Relaxed surfaces of Zr3Ir3SiP2 (P-62m)

Miller indices refer to the conventional cell with roughly a = 6.5 Å, c = 3.9 Å. A slab's termination, or an adsorbate's site, needn't be the most stable one. Unless it was free, the lattice is the bulk crystal's, which may come from another functional.

A (11-21) slab (15 Ir, 10 P, 5 Si and 15 Zr atoms), relaxed in PBEsol with the first 15 atoms held:
45
Lattice="7.4802 0 0 -0.6965 7.4477 0 0 0 26.1125" pbc="T T F"
Si 4.058 4.455 11.204
Ir 5.757 6.32 11.199
P 3.044 0.604 12.439
P 0.318 3.087 12.439
Zr 5.642 1.423 12.639
Zr 0.891 5.75 12.639
Ir 5.757 4.259 13.059
Ir 3.704 6.128 13.059
Zr 2.916 3.201 13.274
Ir 1.002 1.1 13.669
Si 6.087 6.683 13.674
P 5.073 2.832 14.908
P 2.347 5.314 14.908
Zr 3.617 0.53 15.108
Zr 0.191 3.65 15.108
P 5.824 3.621 7.51
P 3.063 6.136 7.51
Zr 4.451 1.258 7.815
Zr 0.838 4.549 7.815
Ir 7.19 1.73 8.259
Zr 5.703 6.261 8.328
Ir 1.053 7.32 8.259
Si 2.072 2.275 8.532
Ir 3.747 4.114 8.74
P 5.755 0.847 10.031
P 0.308 5.809 10.031
Zr 6.332 3.518 10.176
Zr 2.913 6.632 10.176
Ir 3.704 2.053 10.583
Ir 1.699 3.879 10.583
Zr 0.909 0.998 10.739
Ir 6.372 0.847 15.486
Ir 0.25 6.424 15.486
Zr 4.969 5.455 15.798
Ir 3.05 3.348 16.036
Si 1.247 1.369 16.108
P 5.026 0.114 17.576
Zr 5.639 2.719 17.563
P -0.355 5.014 17.576
Zr 2.182 5.868 17.563
Ir 2.915 1.157 17.782
Ir 0.881 3.01 17.782
Zr 0.112 0.123 18.179
Ir 4.78 5.248 18.319
Si 3.147 3.456 18.583

A (20-21) slab (30 Ir, 20 P, 10 Si and 30 Zr atoms), relaxed in PBEsol with the first 28 atoms held:
90
Lattice="10.074 0 0 -4.0476 12.1127 0 0 0 26.2742" pbc="T T F"
Zr -0.186 4.715 11.247
Zr -2.21 10.771 11.247
P 2.496 4.2 11.258
P 0.472 10.257 11.258
Ir 7.025 4.038 12.01
Ir 5.001 10.094 12.01
P 2.496 0.834 12.761
Zr 4.33 2.858 12.772
P 0.472 6.89 12.761
Zr 2.307 8.914 12.772
Zr 9.888 0.483 13.137
Ir 7.025 1.502 13.142
Ir 1.488 3.019 13.132
Si 9.04 3.021 13.137
Zr 7.864 6.539 13.137
Ir 5.001 7.559 13.142
Ir -0.535 9.075 13.132
Si 7.016 9.077 13.137
P 5.509 5.207 13.513
Zr 2.827 5.721 13.502
P 3.486 11.264 13.513
Zr 0.803 11.778 13.502
Ir -0.036 5.044 14.265
Ir -2.06 11.101 14.265
P 5.509 1.841 15.016
Zr 7.344 3.864 15.027
P 3.486 7.897 15.016
Zr 5.32 9.921 15.027
Ir -0.88 8.073 7.917
P 4.595 4.92 8.224
P 2.552 10.964 8.206
Zr 6.515 6.874 8.347
Zr 8.467 0.81 8.378
Si 1.243 7.131 8.457
Si 3.169 1.011 8.607
Zr 1.865 4.536 8.72
Zr -0.131 10.52 8.652
Ir 5.754 0.997 8.822
Ir -0.914 5.496 8.774
Ir 3.733 7.071 8.814
P -2.63 9.329 8.819
Ir -2.871 11.679 8.837
P -0.502 3.176 8.89
Zr 6.907 3.733 8.945
Zr 4.853 9.778 8.924
Ir 4.021 3.009 9.713
Ir 2.064 9.099 9.771
Zr 1.304 1.872 10.422
P 7.537 5.878 10.539
Zr -0.704 7.887 10.473
P 5.507 11.946 10.534
Ir 4.017 0.496 10.946
Ir 8.569 2.026 10.931
Si 6.047 2.081 10.889
Zr 4.837 5.506 10.877
Ir 1.953 6.566 10.897
Si 4.048 8.106 10.899
Ir 6.563 8.083 10.903
Zr 2.811 11.582 10.875
Ir -0.066 2.496 15.347
Ir 2.475 10.08 15.326
Zr 2.863 1.472 15.4
Si 1.919 4.03 15.366
Ir 4.521 4.058 15.379
Zr 0.809 7.554 15.396
Ir -2.097 8.567 15.37
Si -0.101 10.123 15.394
P 0.469 0.159 15.741
P -1.55 6.212 15.734
Zr 5.858 6.712 15.802
Zr 7.855 0.698 15.853
Ir 2.896 6.004 16.5
Ir 0.97 12.093 16.556
Zr 0.232 4.863 17.333
Zr -1.737 10.949 17.347
P 8.517 2.823 17.387
Ir 2.781 3.378 17.45
P 6.529 9.026 17.448
Ir 5.294 11.04 17.44
Ir 7.463 4.934 17.499
Ir 0.805 9.446 17.46
Zr 5.811 2.509 17.56
Zr 3.812 8.449 17.619
Si 2.842 10.987 17.666
Si 4.738 4.952 17.819
Zr 0.751 1.591 17.903
Zr -1.323 7.627 17.921
P 1.362 7.205 18.048
P 3.444 1.161 18.07
Ir 5.886 6.973 18.358

A (11-20) slab (12 Ir, 8 P, 4 Si and 12 Zr atoms), relaxed in PBEsol with the first 14 atoms held:
36
Lattice="3.8959 0 0 0 11.0601 0 0 0 28.2882" pbc="T T F"
Ir 1.948 1.388 12.011
Ir 1.948 9.672 12.011
Ir 1.948 5.53 12.8
Zr 0 3.213 13.065
Zr 0 7.847 13.065
Zr 0 0 13.886
P 1.948 1.843 14.403
Si 0 5.53 14.403
P 1.948 9.217 14.403
Ir 1.948 4.142 15.204
Ir 1.948 6.918 15.204
Ir 1.948 0 15.993
Zr 0 2.317 16.258
Zr 0 8.743 16.258
Zr 0 0 7.721
P 1.948 1.866 8.023
P 1.948 9.194 8.023
Ir 1.948 4.215 8.989
Ir 1.948 6.845 8.989
Ir 1.948 0 9.652
Zr 0 2.398 9.821
Zr 0 8.662 9.821
Zr 0 5.53 10.509
Si 0 0 11.197
P 1.948 3.683 11.273
P 1.948 7.377 11.273
Zr 0 5.53 17.088
P 1.948 3.7 17.612
P 1.948 7.36 17.612
Si 0 0 18.217
Ir 1.948 1.444 18.298
Ir 1.948 9.616 18.298
Ir 1.948 5.53 19.123
Zr 0 3.07 19.325
Zr 0 7.991 19.325
Si 0 5.53 20.466

A (21-31) slab (18 Ir, 12 P, 6 Si and 18 Zr atoms), relaxed in PBEsol with the first 22 atoms held:
54
Lattice="7.4802 0 0 1.3326 9.9855 0 0 0 25.7564" pbc="T T F"
Ir 5.757 5.807 10.889
Si 6.087 8.308 10.885
P 3.044 2.112 11.192
Zr 5.642 2.955 11.184
Zr 2.916 4.835 11.359
Zr 2.92 9.916 11.955
Ir 4.401 0.402 12.269
Ir 1.002 2.897 12.261
P 2.347 7.287 12.42
Si 6.784 1.091 12.727
Ir 7.786 8.576 12.731
P 5.073 4.881 13.034
Zr 7.671 5.724 13.025
Zr 4.945 7.604 13.201
Zr 3.617 2.7 13.797
Ir 6.43 3.171 14.11
Ir 3.031 5.666 14.103
P 3.044 0.07 14.262
Ir 1.002 1.359 14.573
Si 1.333 3.86 14.569
P 7.102 7.65 14.876
Zr 2.22 8.493 14.867
P 7.836 6.514 7.501
Zr 2.838 7.467 7.732
Zr 7.573 9.14 7.939
Zr 6.476 4.391 8.36
P 5.768 1.763 8.626
Ir 5.761 7.33 8.612
Ir 1.756 4.929 8.723
Si 4.108 5.456 8.894
Ir 3.794 3.053 9.137
Zr 3.609 0.219 9.31
Zr 0.985 2.175 9.436
P 2.383 9.391 9.371
Zr 8.372 7.105 10.167
Ir 6.484 0.155 10.446
Ir 3.732 7.642 10.444
P 7.781 4.497 10.624
Zr 5.668 0.447 15.058
Zr 5.471 5.54 15.659
Ir 5.135 8.49 15.837
Ir 0.879 5.858 15.872
P 5.027 2.911 16.216
Ir 2.938 4.015 16.301
Zr 2.889 1.323 16.711
P 0.357 0.53 16.89
Zr 7.546 3.171 16.955
Si 2.979 6.397 16.954
Zr 7.771 8.152 17.447
Ir 5.54 0.87 17.536
Ir 2.997 8.708 17.507
P 7.001 5.528 17.89
Ir 5.106 6.893 17.969
Si 5.254 9.24 18.295
